Relaxed point defects in Na3ZnBe2P3 (Cmcm)

Each is one defect in a periodic cell, named by the atoms that it adds and removes. Nearby atoms may have rearranged, and its site needn't be the most stable one. Unless it was free, the lattice is the bulk crystal's, which may come from another functional.

Na in place of one P atom (Be12Na19P17Zn6, charge -2), relaxed in r2SCAN:
54
Lattice="0 6.5537 -8.7244 5.6761 -3.2769 -8.7244 -5.6761 -3.2769 -8.7244" pbc="T T T"
Na 0.004 -0.02 -21.792
Zn 0.035 -4.421 -19.696
P 2.032 0.987 -19.652
Be -3.768 2.18 -19.657
Be 3.807 2.171 -19.682
P 0.045 -2.098 -19.571
P -1.995 1.022 -19.589
Zn 0.024 2.138 -19.562
Be -1.853 -1.086 -19.539
Be 1.952 -1.126 -19.4
Na 3.751 0.243 -17.518
Na 1.882 3.237 -17.456
Na 1.564 -3.357 -17.438
Na -1.83 -3.266 -17.411
Na -0.041 0.034 -17.384
Na -3.714 0.067 -17.401
Na -1.965 3.24 -17.404
P 3.551 2.187 -15.275
P -0.108 -4.398 -15.239
Zn 0.011 -1.963 -15.233
Be 1.662 1.196 -15.223
P -0.157 2.153 -15.221
P -3.82 2.287 -15.221
P -2.103 -0.952 -15.061
Be -2.04 1.149 -15.129
Na 2.779 -1.373 -14.876
Na -1.896 -3.212 -13.075
Na -1.94 3.31 -13.07
Na 1.835 3.266 -13.064
Na 1.771 -3.479 -13.02
Na -0.061 0.023 -13.004
Na -3.724 0.093 -12.913
Na 3.899 0.31 -12.916
Be 1.942 -1.116 -11.169
P 3.703 -2.281 -10.982
P 0.016 4.449 -10.958
P -3.633 -2.271 -10.896
P 0.033 -2.123 -10.899
P 2.077 1.017 -10.891
Zn 0.058 2.137 -10.753
Be -1.825 -1.125 -10.727
P -1.937 0.978 -10.302
Na 0.615 -0.25 -8.899
Na 5.615 -3.282 -8.736
Be -1.577 0.768 -8.049
P -0.086 2.002 -6.999
P -2.165 -0.906 -6.739
Be -3.907 -2.144 -6.621
Zn -0.153 -2.068 -6.568
Zn -0.102 4.307 -6.591
Be 3.682 -2.185 -6.533
P 1.93 -1 -6.509
Be 1.813 1.146 -6.548
Na -0.12 0.095 -4.5

Na in place of one P atom (Be12Na19P17Zn6, charge +3, atomic moments summing to 0.3 μB), loosely relaxed in r2SCAN:
54
Lattice="0 6.5537 -8.7244 5.6761 -3.2769 -8.7244 -5.6761 -3.2769 -8.7244" pbc="T T T"
Na -0.022 0 -21.72
Be 3.751 2.212 -19.674
Zn -0.015 -4.361 -19.629
Be -1.927 -1.063 -19.606
Be 1.867 -1.069 -19.556
P -2.03 1.043 -19.597
P 1.975 1.039 -19.577
Be -3.801 2.202 -19.595
Zn -0.04 2.182 -19.603
P -0.025 -2.057 -19.539
Na -0.126 0.073 -17.49
P -0.032 -4.503 -15.283
Zn -0.236 -2.269 -15.299
P -2.007 -0.932 -15.282
Be -1.964 1.145 -15.276
Be 1.748 1.487 -15.28
P -3.754 2.223 -15.251
P -0.131 2.187 -15.278
P 3.632 2.238 -15.289
Na 2.764 -1.425 -15.191
Na -0.151 0.064 -13.069
Na 1.791 -3.488 -12.953
Na -1.962 -3.296 -12.999
Na -3.765 0.036 -13.006
Na -1.981 3.269 -13.024
Na 1.881 3.361 -13.007
Na 3.931 0.204 -12.904
Be 1.87 -1.076 -11.077
P 3.653 -2.224 -11.047
P -0.027 -2.074 -11.027
P 1.983 1.041 -11.031
Zn -0.016 2.201 -10.969
P -3.684 -2.242 -10.881
Be -1.915 -1.076 -10.924
P -2.024 1.051 -10.859
P -0.023 4.496 -10.909
Na 0.132 0 -9.078
Na 1.883 -3.176 -8.863
Na -3.824 -0.158 -8.863
Na 3.685 -0.04 -8.866
Na -1.792 3.423 -8.93
Na -1.95 -3.276 -8.774
Na 5.638 -3.266 -8.804
Na 1.884 3.291 -8.787
Be -3.889 -2.277 -6.557
Be 3.707 -2.176 -6.557
Zn -0.057 -2.081 -6.551
P 1.961 -0.968 -6.58
Be -0.797 0.298 -6.588
Be 1.959 1.138 -6.555
Zn -0.052 4.385 -6.556
P -2.177 -1.065 -6.548
P 0.067 2.079 -6.545
Na 0.11 0.031 -4.101

Na in place of one P atom (Be12Na19P17Zn6, charge +1, atomic moments summing to 0.2 μB), loosely relaxed in r2SCAN:
54
Lattice="0 6.5537 -8.7244 5.6761 -3.2769 -8.7244 -5.6761 -3.2769 -8.7244" pbc="T T T"
Na -0.052 0.012 -21.783
P 1.967 1.049 -19.686
Be 3.737 2.224 -19.688
Zn -0.027 -4.343 -19.635
P -0.037 -2.051 -19.628
Be -1.933 -1.053 -19.602
Be 1.857 -1.06 -19.584
P -2.039 1.051 -19.628
Be -3.804 2.208 -19.605
Zn -0.044 2.189 -19.633
Na 3.777 0.176 -17.64
Na -3.778 0.022 -17.466
Na -0.057 0.049 -17.486
Na -1.952 3.261 -17.475
P -0.064 -4.415 -15.274
Zn 0.096 -2.011 -15.339
P -1.978 -0.977 -15.268
Be -1.979 1.114 -15.281
P -0.12 2.133 -15.28
P -3.785 2.221 -15.289
P 3.546 2.178 -15.311
Na 2.868 -1.428 -15.235
Be 1.701 1.154 -15.237
Na -1.886 -3.235 -13.099
Na -0.079 0.043 -13.083
Na -3.768 0.054 -13.059
Na -1.978 3.247 -13.079
Na 1.875 3.284 -13.071
Na 1.788 -3.376 -13.011
Na 3.793 0.201 -12.925
P 3.643 -2.216 -10.975
Be 1.864 -1.062 -11.026
P -3.688 -2.233 -10.879
P -0.037 -2.067 -10.949
Be -1.921 -1.065 -10.912
P -2.029 1.058 -10.881
P 1.982 1.059 -10.901
Zn -0.019 2.209 -10.94
P -0.035 4.503 -10.911
Na 0.116 0.01 -9.03
Na 1.854 -3.268 -8.783
Na 5.61 -3.247 -8.766
Na -3.854 -0.07 -8.832
Na 3.767 0.032 -8.743
Be -3.943 -2.253 -6.558
Be 3.712 -2.208 -6.569
Zn -0.072 -2.139 -6.554
P -2.173 -1.085 -6.559
Be -0.745 0.24 -6.554
Zn -0.107 4.387 -6.552
P 1.939 -0.983 -6.549
Be 1.968 1.142 -6.544
P 0.072 2.053 -6.539
Na 0.123 0.041 -4.087

Na in place of one P atom (Be12Na19P17Zn6, charge -1, atomic moments summing to 0.3 μB), relaxed in r2SCAN:
54
Lattice="0 6.5537 -8.7244 5.6761 -3.2769 -8.7244 -5.6761 -3.2769 -8.7244" pbc="T T T"
Na 0.01 -0.021 -21.791
Zn -0.006 -4.395 -19.696
Be -3.803 2.202 -19.661
Be 3.773 2.193 -19.691
P 0.014 -2.074 -19.563
Be -1.891 -1.062 -19.551
P -2.024 1.04 -19.587
P 2.003 1.005 -19.649
Zn -0.014 2.156 -19.583
Be 1.918 -1.101 -19.365
Na 3.725 0.259 -17.504
Na 1.899 3.23 -17.474
Na 5.624 3.265 -17.468
Na 1.568 -3.369 -17.441
Na -1.825 -3.251 -17.405
Na -0.062 0.037 -17.363
Na -3.714 0.071 -17.404
Na -1.97 3.238 -17.409
P -0.062 -4.41 -15.253
Be 1.695 1.143 -15.257
Zn 0.063 -1.968 -15.16
P -0.124 2.124 -15.207
P 3.577 2.167 -15.249
P -3.79 2.268 -15.196
P -2.073 -0.97 -15.079
Be -2.006 1.129 -15.139
Na 2.841 -1.433 -14.797
Na -1.913 -3.208 -13.076
Na -1.934 3.3 -13.059
Na 1.836 3.264 -13.07
Na 1.756 -3.488 -13.013
Na -0.062 0.042 -13
Na -3.718 0.099 -12.917
Na 3.877 0.355 -12.913
Be 1.907 -1.093 -11.172
P 3.671 -2.261 -11.03
P -0.015 4.473 -10.97
P -3.673 -2.25 -10.902
P 0.002 -2.105 -10.896
P 2.04 1.037 -10.898
Be -1.868 -1.112 -10.725
Zn 0.027 2.17 -10.741
P -1.959 0.992 -10.313
Na 0.597 -0.25 -8.879
Be -1.588 0.789 -8.044
P -0.056 1.99 -7.011
P -2.112 -0.935 -6.772
Be -3.862 -2.162 -6.622
Zn -0.107 -2.114 -6.592
Be 1.849 1.124 -6.577
Zn -0.066 4.295 -6.608
Be 3.727 -2.207 -6.521
P 1.966 -1.027 -6.521
Na -0.098 0.056 -4.506

Na in place of one Be atom (Be11Na19P18Zn6, charge -1), relaxed in r2SCAN:
54
Lattice="0 6.5537 -8.7244 5.6761 -3.2769 -8.7244 -5.6761 -3.2769 -8.7244" pbc="T T T"
Na -0.001 -0.017 -21.818
Zn -0.01 -4.391 -19.669
Be 3.764 2.178 -19.664
P -0.023 -2.089 -19.624
Be -1.914 -1.098 -19.629
Be 1.872 -1.101 -19.61
P -2.017 1.017 -19.635
P 1.995 1.008 -19.639
Be -3.799 2.179 -19.635
Zn -0.007 2.165 -19.635
Na -3.746 0.005 -17.41
Na -0.014 0.01 -17.417
Na 3.716 0.05 -17.399
Na -1.925 3.271 -17.414
P 0.014 -4.497 -15.268
Zn 0.01 -2.186 -15.269
P -1.929 -1.016 -15.268
P 1.793 -0.833 -15.278
Be -1.875 1.087 -15.264
Be 1.803 1.185 -15.27
P -0.025 2.141 -15.268
P -3.691 2.189 -15.264
P 3.658 2.265 -15.271
Na -1.901 -3.275 -13.092
Na 1.904 -3.338 -13.148
Na -3.741 -0.003 -13.116
Na -0.004 0.011 -13.114
Na 3.722 0.048 -13.134
Na -1.924 3.268 -13.125
Na 1.893 3.284 -13.096
P 3.656 -2.261 -10.954
P -3.68 -2.27 -10.91
P -0.016 -2.087 -10.907
Be -1.911 -1.098 -10.885
Be 1.875 -1.097 -10.931
P -2.022 1.016 -10.866
P 1.993 1.012 -10.9
Zn -0.016 2.166 -10.881
P -0.017 4.469 -10.914
Na 1.9 -3.267 -8.723
Na -3.775 -0.052 -8.664
Na 0.032 0.013 -8.665
Na 3.774 0.001 -8.725
Na -0.003 6.542 -8.726
P -2.067 -1.282 -6.559
Be -3.803 -2.323 -6.547
Zn 0.004 -2.155 -6.543
Be 3.796 -2.19 -6.542
P 2.031 -1.015 -6.546
Na -1.867 1.12 -6.5
Be 2.042 1.123 -6.541
P 0.299 2.164 -6.537
Zn -0.004 4.384 -6.537
Na 0.065 0.002 -4.417

Be in place of one P atom (Be13Na18P17Zn6, charge +1, atomic moments summing to 0.9 μB), relaxed in r2SCAN:
54
Lattice="0 6.5537 -8.7244 5.6761 -3.2769 -8.7244 -5.6761 -3.2769 -8.7244" pbc="T T T"
Na 0.003 -0.002 -21.798
Zn -0.006 -4.388 -19.642
P -0.013 -2.081 -19.617
Be -1.913 -1.096 -19.649
Be 1.88 -1.09 -19.619
P -2.015 1.019 -19.645
P 1.995 1.016 -19.628
Be -3.798 2.177 -19.639
Zn -0.01 2.166 -19.641
Be 3.764 2.184 -19.644
Na -0.063 0.023 -17.483
Be 1.848 1.234 -15.427
P 0.02 -4.478 -15.315
Be 2.01 -1.095 -15.267
P -2.004 -1.001 -15.254
Be -1.91 1.104 -15.273
P -0.026 2.102 -15.29
P 3.677 2.24 -15.265
P -3.678 2.261 -15.273
Zn -0.042 -2.168 -15.178
Na 1.903 -3.332 -13.065
Na -3.766 0.009 -13.068
Na -0.08 0.023 -13.056
Na 3.827 0.025 -13.055
Na -1.92 3.276 -13.066
Na 1.902 3.272 -13.087
Na -1.932 -3.288 -13.05
Be 1.876 -1.098 -10.954
P 1.996 1.008 -10.956
P -3.682 -2.268 -10.914
P 3.665 -2.253 -10.945
P -0.022 -2.085 -10.929
Be -1.914 -1.098 -10.913
P -2.014 1.024 -10.895
Zn -0.005 2.168 -10.922
P -0.018 4.468 -10.913
Na -1.925 -3.292 -8.764
Na 1.9 -3.224 -8.796
Na -3.779 -0.084 -8.782
Na 0.008 0.007 -8.772
Na 3.763 0.001 -8.767
Na -1.874 3.297 -8.764
Na 1.91 3.269 -8.758
Be -3.776 -2.187 -6.558
Be 3.766 -2.161 -6.552
Zn 0.006 -2.144 -6.562
P -2.018 -1.016 -6.571
P 2.006 -1.012 -6.566
Be 1.918 1.105 -6.551
Zn 0.014 4.383 -6.553
Be -1.744 1.035 -6.489
P 0.034 2.081 -6.537
Na 0.024 -0.006 -4.328
Na -0.003 -0.013 -0.041

Be in place of one P atom (Be13Na18P17Zn6, charge +3), loosely relaxed in r2SCAN:
54
Lattice="0 6.5537 -8.7244 5.6761 -3.2769 -8.7244 -5.6761 -3.2769 -8.7244" pbc="T T T"
Na 0.027 -0.017 -21.712
Zn -0.008 -4.391 -19.636
P -0.012 -2.085 -19.556
Be -1.913 -1.093 -19.633
Be 1.883 -1.089 -19.551
P -2.015 1.025 -19.621
P 1.996 1.017 -19.558
Be -3.796 2.189 -19.622
Zn -0.012 2.168 -19.621
Be 3.773 2.183 -19.636
Na -0.126 0.07 -17.54
P 0.076 -4.534 -15.265
Zn -0.252 -2.322 -15.29
P -2.004 -0.959 -15.267
Be -1.901 1.124 -15.259
Be 1.87 1.387 -15.253
P -0.035 2.104 -15.26
P 3.726 2.259 -15.273
Be 1.959 -1.076 -15.247
P -3.662 2.238 -15.235
Na 1.893 -3.44 -12.985
Na -1.948 -3.301 -12.973
Na -3.767 0.033 -12.989
Na -0.136 0.052 -12.992
Na 3.882 0.069 -12.994
Na -1.933 3.257 -12.989
Na 1.908 3.313 -13
P 3.664 -2.252 -11
P -0.014 -2.089 -10.976
Be 1.876 -1.096 -11.013
P 1.992 1.016 -11.002
P -3.682 -2.257 -10.9
Be -1.907 -1.099 -10.904
Zn -0.004 2.174 -10.916
P -0.01 4.472 -10.901
P -2.01 1.026 -10.849
Na 0.059 -0.008 -8.86
Na 3.686 -0.048 -8.882
Na -1.925 -3.295 -8.791
Na 1.913 -3.225 -8.837
Na -3.773 -0.144 -8.824
Na -1.796 3.343 -8.818
Na 1.901 3.297 -8.797
Zn 0.049 -2.122 -6.552
P -2.045 -1.058 -6.551
P 2.018 -0.985 -6.57
P 0.013 2.104 -6.554
Be -3.755 -2.247 -6.537
Be 3.758 -2.125 -6.543
Be -1.596 0.902 -6.535
Be 1.913 1.124 -6.548
Zn 0.039 4.395 -6.535
Na 0.044 -0.008 -4.266
Na 0.017 -0.009 -0.075

Be in place of one P atom (Be13Na18P17Zn6, charge -1), relaxed in r2SCAN:
54
Lattice="0 6.5537 -8.7244 5.6761 -3.2769 -8.7244 -5.6761 -3.2769 -8.7244" pbc="T T T"
Na 0.064 0.038 -21.833
P -0.014 -2.095 -19.675
Be -1.904 -1.106 -19.659
Zn -0.022 -4.406 -19.612
Be 1.883 -1.111 -19.617
P -2.014 1.005 -19.61
P 1.999 0.993 -19.579
Be -3.794 2.172 -19.627
Zn -0.003 2.16 -19.648
Be 3.764 2.164 -19.629
Na -1.895 -3.248 -17.463
Na 1.908 3.274 -17.454
Na 0.006 -0.094 -17.397
Na -3.767 0.002 -17.444
Na 3.781 -0.006 -17.443
Na -1.906 3.275 -17.444
Be 0.136 -4.596 -15.321
P 1.97 -1.096 -15.329
P -2.018 -1.039 -15.261
Be -1.856 1.058 -15.254
Be 1.917 1.085 -15.265
P -3.601 2.234 -15.251
P 0.039 2.063 -15.244
P 3.731 2.349 -15.231
Zn -0.119 -2.359 -14.995
Na 1.909 -3.359 -13.132
Na -1.956 -3.336 -13.053
Na 0 -0.053 -13.077
Na -3.77 -0.003 -13.087
Na 3.761 -0.023 -13.101
Na -1.91 3.277 -13.095
Na 1.95 3.31 -13.119
P 3.645 -2.283 -10.971
P -3.683 -2.278 -10.931
Be -1.91 -1.113 -10.89
Be 1.874 -1.11 -10.912
P -2.014 1.001 -10.899
P 1.998 1.002 -10.933
Zn -0.005 2.153 -10.92
P -0.012 4.457 -10.901
P -0.019 -2.087 -10.827
Na -5.642 -3.239 -8.709
Na -3.79 -0.075 -8.682
Na -0.002 -0.003 -8.714
Be 3.75 -1.985 -6.722
Be -3.691 -2.19 -6.577
P -1.941 -1.032 -6.559
P 1.957 -0.974 -6.591
Be -1.887 1.076 -6.559
Zn 0.02 -2.184 -6.55
Be 1.863 1.132 -6.547
P -0.023 2.119 -6.54
Zn 0.033 4.425 -6.535
Na -0.011 -0.004 -4.379

Be in place of one P atom (Be13Na18P17Zn6, charge -3), relaxed in r2SCAN:
54
Lattice="0 6.5537 -8.7244 5.6761 -3.2769 -8.7244 -5.6761 -3.2769 -8.7244" pbc="T T T"
Na 0.008 0.104 -21.968
P -0.021 -2.087 -19.746
Zn -0.006 2.154 -19.713
Zn -0.009 -4.403 -19.559
Be -1.904 -1.105 -19.649
Be 1.872 -1.108 -19.638
P -2.022 1.002 -19.58
P 2 0.988 -19.558
Be -3.791 2.168 -19.631
Be 3.753 2.167 -19.628
Na 0.009 -0.088 -17.376
Na -3.747 0.007 -17.392
Na 3.758 0 -17.395
Na -1.935 3.293 -17.403
Na 0.016 -6.475 -17.325
Na -1.814 -3.325 -17.323
Na 1.847 -3.342 -17.338
Be 0.014 -4.486 -15.328
Zn 0.027 -2.341 -15.291
Be 1.935 1.074 -15.253
P -3.636 2.252 -15.264
P 3.651 2.256 -15.271
P -1.982 -0.997 -15.245
P 2.018 -1.002 -15.247
Be -1.898 1.078 -15.246
P 0.02 2.082 -15.24
Na -1.817 -3.331 -13.228
Na 1.824 -3.328 -13.227
Na 0.014 -0.116 -13.166
Na -3.758 -0.005 -13.116
Na 3.765 -0.002 -13.111
Na -1.964 3.312 -13.136
Na 1.963 3.313 -13.135
P -3.672 -2.289 -10.966
P 3.64 -2.282 -10.983
Be -1.911 -1.114 -10.902
Be 1.872 -1.115 -10.907
P -2.021 1.001 -10.895
P 2 0.995 -10.9
Zn -0.01 2.147 -10.92
P -0.02 4.455 -10.89
P -0.025 -2.086 -10.816
Na 1.933 -3.26 -8.679
Na 0.002 -0.026 -8.669
Be -3.81 -2.158 -6.568
Be 3.837 -2.174 -6.573
P 0.024 2.08 -6.554
Zn 0.007 -2.15 -6.519
P -1.988 -1.034 -6.534
P 2.011 -1.039 -6.533
Be -1.882 1.088 -6.534
Be 1.934 1.088 -6.535
Zn 0.009 4.402 -6.531
Na 0.011 -0.005 -4.385

Be in place of one P atom (Be13Na18P17Zn6, charge +2, atomic moments summing to 0.5 μB), loosely relaxed in r2SCAN:
54
Lattice="0 6.5537 -8.7244 5.6761 -3.2769 -8.7244 -5.6761 -3.2769 -8.7244" pbc="T T T"
Na 0.022 -0.001 -21.746
Zn -0.006 -4.393 -19.639
P -0.01 -2.086 -19.586
Be -1.91 -1.099 -19.643
Be 1.883 -1.092 -19.572
P -2.016 1.019 -19.625
P 1.995 1.015 -19.557
Be -3.795 2.185 -19.63
Zn -0.016 2.165 -19.611
Be 3.771 2.181 -19.621
Na -0.121 0.036 -17.498
P 0.029 -4.477 -15.269
Zn -0.112 -2.184 -15.282
Be 2.013 -1.257 -15.261
P -2.015 -0.989 -15.276
Be -1.93 1.111 -15.261
Be 1.841 1.363 -15.266
P -0.051 2.103 -15.267
P 3.709 2.223 -15.271
P -3.674 2.28 -15.24
Na 1.881 -3.414 -12.991
Na -1.924 -3.286 -13.035
Na -3.753 0.013 -13.031
Na -0.104 0.03 -13.038
Na 3.866 0.028 -13.036
Na -1.936 3.27 -13.013
Na 1.906 3.31 -13.033
P 3.664 -2.255 -10.963
Be 1.878 -1.097 -10.978
P 1.997 1.01 -10.989
P -3.677 -2.262 -10.912
P -0.014 -2.088 -10.95
Be -1.904 -1.099 -10.913
P -2.01 1.023 -10.87
Zn -0.002 2.168 -10.92
P -0.011 4.47 -10.899
Na -1.932 -3.286 -8.769
Na 1.905 -3.221 -8.801
Na -3.773 -0.143 -8.816
Na 0.036 -0.002 -8.805
Na 3.722 -0.023 -8.812
Na -1.816 3.316 -8.776
Na 1.903 3.275 -8.775
P 2.012 -1.012 -6.563
Be -3.775 -2.181 -6.535
Be 3.758 -2.155 -6.545
Zn 0.011 -2.127 -6.544
P -2.031 -1.006 -6.539
Be -1.669 1.026 -6.536
Be 1.926 1.102 -6.548
P 0.06 2.092 -6.549
Zn 0.047 4.384 -6.534
Na 0.031 0.008 -4.307
Na 0.018 -0.004 -0.045

Be in place of one P atom (Be13Na18P17Zn6, charge -2, atomic moments summing to 0.5 μB), relaxed in r2SCAN:
54
Lattice="0 6.5537 -8.7244 5.6761 -3.2769 -8.7244 -5.6761 -3.2769 -8.7244" pbc="T T T"
Na 0.044 0.071 -21.91
P -0.021 -2.086 -19.736
Be -1.907 -1.104 -19.659
Zn -0.005 2.152 -19.684
Zn -0.01 -4.397 -19.589
Be 1.874 -1.109 -19.635
P -2.021 1.003 -19.588
P 2.002 0.989 -19.561
Be -3.794 2.168 -19.629
Be 3.758 2.167 -19.618
Na 0.035 -6.478 -17.362
Na -1.861 -3.307 -17.402
Na 1.858 -3.343 -17.363
Na 0.002 -0.082 -17.412
Na -3.754 0 -17.421
Na 3.767 -0.021 -17.416
Na -1.916 3.283 -17.428
Be 0.091 -4.517 -15.286
Zn -0.067 -2.327 -15.296
P 1.99 -1.051 -15.26
P -2.006 -1.012 -15.261
Be -1.875 1.07 -15.261
Be 1.929 1.077 -15.266
P -3.612 2.242 -15.271
P 3.693 2.291 -15.273
P 0.032 2.073 -15.249
Na 1.856 -3.344 -13.183
Na -1.868 -3.304 -13.146
Na -0.001 -0.09 -13.138
Na -3.769 0 -13.099
Na 3.77 -0.012 -13.105
Na -1.942 3.299 -13.108
Na 1.952 3.294 -13.115
P 3.647 -2.279 -10.964
P -3.676 -2.286 -10.948
Be -1.913 -1.112 -10.898
Be 1.871 -1.115 -10.914
P -2.02 1.001 -10.898
P 1.997 0.993 -10.92
Zn -0.009 2.145 -10.92
P -0.019 4.454 -10.893
P -0.024 -2.09 -10.831
Na 1.927 -3.266 -8.695
Na -0.002 -0.027 -8.685
Be -3.748 -2.182 -6.554
P -0.003 2.095 -6.555
Zn 0.02 -2.17 -6.528
Be 3.789 -2.09 -6.533
P -1.959 -1.037 -6.539
P 1.99 -1 -6.529
Be -1.886 1.076 -6.539
Be 1.897 1.114 -6.537
Zn 0.028 4.41 -6.537
Na 0 0 -4.373

Zn in place of one P atom (Be12Na18P17Zn7, charge +1, atomic moments summing to 0.8 μB), loosely relaxed in r2SCAN:
54
Lattice="0 6.5537 -8.7244 5.6761 -3.2769 -8.7244 -5.6761 -3.2769 -8.7244" pbc="T T T"
Na 0.018 0.006 -21.779
Zn -0.005 -4.387 -19.629
P -0.014 -2.084 -19.623
Be -1.91 -1.101 -19.643
Be 1.88 -1.093 -19.61
P -2.012 1.016 -19.632
P 1.997 1.017 -19.628
Be -3.798 2.171 -19.625
Zn -0.007 2.168 -19.627
Be 3.769 2.182 -19.632
Na -0.063 0.021 -17.488
Be 1.833 1.322 -15.398
P 0.03 -4.482 -15.298
Zn 2.026 -1.098 -15.261
P -2.027 -0.98 -15.251
Be -1.925 1.115 -15.266
P -0.044 2.103 -15.27
P 3.691 2.227 -15.254
P -3.681 2.272 -15.269
Zn -0.148 -2.21 -15.167
Na -1.935 3.293 -13.056
Na 1.915 3.279 -13.058
Na -1.948 -3.302 -13.011
Na 1.92 -3.324 -13.037
Na -3.757 0.01 -13.047
Na -0.084 0.018 -13.042
Na 3.814 0.013 -13.04
P -3.682 -2.27 -10.897
P 3.669 -2.256 -10.915
P -0.02 -2.086 -10.906
Be -1.911 -1.101 -10.899
Be 1.878 -1.101 -10.947
P -2.014 1.02 -10.897
P 1.996 1.008 -10.94
Zn -0.006 2.162 -10.92
P -0.015 4.465 -10.911
Na -1.928 -3.288 -8.757
Na 1.911 -3.221 -8.786
Na -3.77 -0.079 -8.779
Na 0.022 -0.014 -8.766
Na 3.747 -0.014 -8.772
Na -1.874 3.284 -8.779
Na 1.913 3.261 -8.763
P -2.009 -1.022 -6.556
Be -3.767 -2.182 -6.546
Be 3.773 -2.166 -6.539
Zn 0.015 -2.141 -6.542
P 2.02 -1.018 -6.544
Be -1.672 1.014 -6.501
Be 1.93 1.099 -6.543
P 0.069 2.079 -6.543
Zn 0.027 4.373 -6.545
Na 0.038 0.007 -4.315
Na 0.017 -0.014 -0.04

Zn in place of one P atom (Be12Na18P17Zn7, charge +3), loosely relaxed in r2SCAN:
54
Lattice="0 6.5537 -8.7244 5.6761 -3.2769 -8.7244 -5.6761 -3.2769 -8.7244" pbc="T T T"
Na 0.028 -0.015 -21.71
Zn -0.006 -4.391 -19.631
Be -1.916 -1.091 -19.633
P -2.014 1.026 -19.612
P 1.997 1.016 -19.552
Be -3.796 2.186 -19.612
Zn -0.01 2.169 -19.619
Be 3.772 2.187 -19.641
P -0.014 -2.084 -19.544
Be 1.881 -1.09 -19.54
Na -0.143 0.068 -17.542
P 0.078 -4.555 -15.264
Zn -0.344 -2.389 -15.292
P -2.019 -0.949 -15.267
Be -1.906 1.127 -15.26
Be 1.872 1.487 -15.261
P -0.043 2.108 -15.265
P 3.742 2.266 -15.274
Zn 1.977 -1.002 -15.247
P -3.667 2.235 -15.231
Na 1.892 -3.456 -12.99
Na -1.972 -3.321 -12.951
Na -3.766 0.034 -12.982
Na -0.172 0.064 -12.985
Na 3.914 0.082 -12.98
Na -1.933 3.26 -12.989
Na 1.908 3.322 -12.994
P 3.665 -2.249 -11.02
P -0.018 -2.088 -10.988
Be 1.873 -1.096 -11.037
P 1.99 1.016 -11.021
P -3.682 -2.26 -10.889
Be -1.91 -1.097 -10.897
Zn -0.004 2.175 -10.917
P -0.011 4.473 -10.9
P -2.012 1.028 -10.833
Na 1.926 -3.211 -8.857
Na 3.66 -0.065 -8.91
Na 0.069 -0.012 -8.868
Na -1.924 -3.292 -8.784
Na -3.781 -0.157 -8.815
Na 1.898 3.296 -8.796
Na -1.784 3.351 -8.832
Zn 0.055 -2.125 -6.552
P 2.03 -0.988 -6.572
P 0.024 2.102 -6.552
Be -3.747 -2.254 -6.536
Be 3.774 -2.134 -6.544
P -2.03 -1.076 -6.549
Be -1.539 0.855 -6.541
Be 1.916 1.116 -6.547
Zn 0.042 4.388 -6.534
Na 0.06 -0.012 -4.26
Na 0.016 -0.011 -0.072

Zn in place of one P atom (Be12Na18P17Zn7, charge -1), relaxed in r2SCAN:
54
Lattice="0 6.5537 -8.7244 5.6761 -3.2769 -8.7244 -5.6761 -3.2769 -8.7244" pbc="T T T"
Na 0.047 0.041 -21.824
P -0.017 -2.083 -19.691
Be -1.907 -1.094 -19.665
Zn -0.003 2.175 -19.686
Zn -0.017 -4.395 -19.608
Be 1.881 -1.102 -19.632
P -2.013 1.017 -19.619
P 1.998 1 -19.588
Be -3.792 2.179 -19.645
Be 3.758 2.176 -19.644
Na -3.768 0.015 -17.456
Na 3.777 0.005 -17.458
Na 0.001 -0.059 -17.44
Zn 0.106 -4.586 -15.351
P 1.99 -1.073 -15.337
P -2.042 -1.019 -15.283
Be -1.858 1.068 -15.266
Be 1.914 1.099 -15.277
P 0.034 2.07 -15.253
P -3.596 2.24 -15.265
P 3.715 2.346 -15.249
Zn -0.088 -2.193 -15.032
Na -1.941 -3.325 -13.096
Na 1.909 -3.342 -13.135
Na -3.773 -0.002 -13.089
Na 3.771 -0.01 -13.103
Na -1.91 3.283 -13.095
Na 1.934 3.318 -13.117
Na -0.005 -0.015 -13.049
P -3.679 -2.273 -10.953
P 3.647 -2.271 -10.989
Be -1.91 -1.104 -10.902
Be 1.873 -1.103 -10.92
P -2.011 1.012 -10.912
P 1.998 1.008 -10.935
Zn -0.004 2.165 -10.918
P -0.016 4.467 -10.91
P -0.022 -2.074 -10.831
Na -5.642 -3.25 -8.757
Na 1.908 -3.269 -8.752
Na -1.901 -3.279 -8.737
Na -3.768 -0.056 -8.713
Na 0.001 0 -8.721
Na 3.771 0.023 -8.726
Be 3.662 -2.021 -6.691
Be -3.616 -2.204 -6.583
Zn 0.012 -2.183 -6.554
P -1.924 -1.014 -6.567
P 1.924 -0.96 -6.582
Be -1.876 1.087 -6.566
Be 1.85 1.141 -6.555
P -0.024 2.139 -6.556
Zn 0.032 4.445 -6.545
Na -0.013 0.004 -4.385
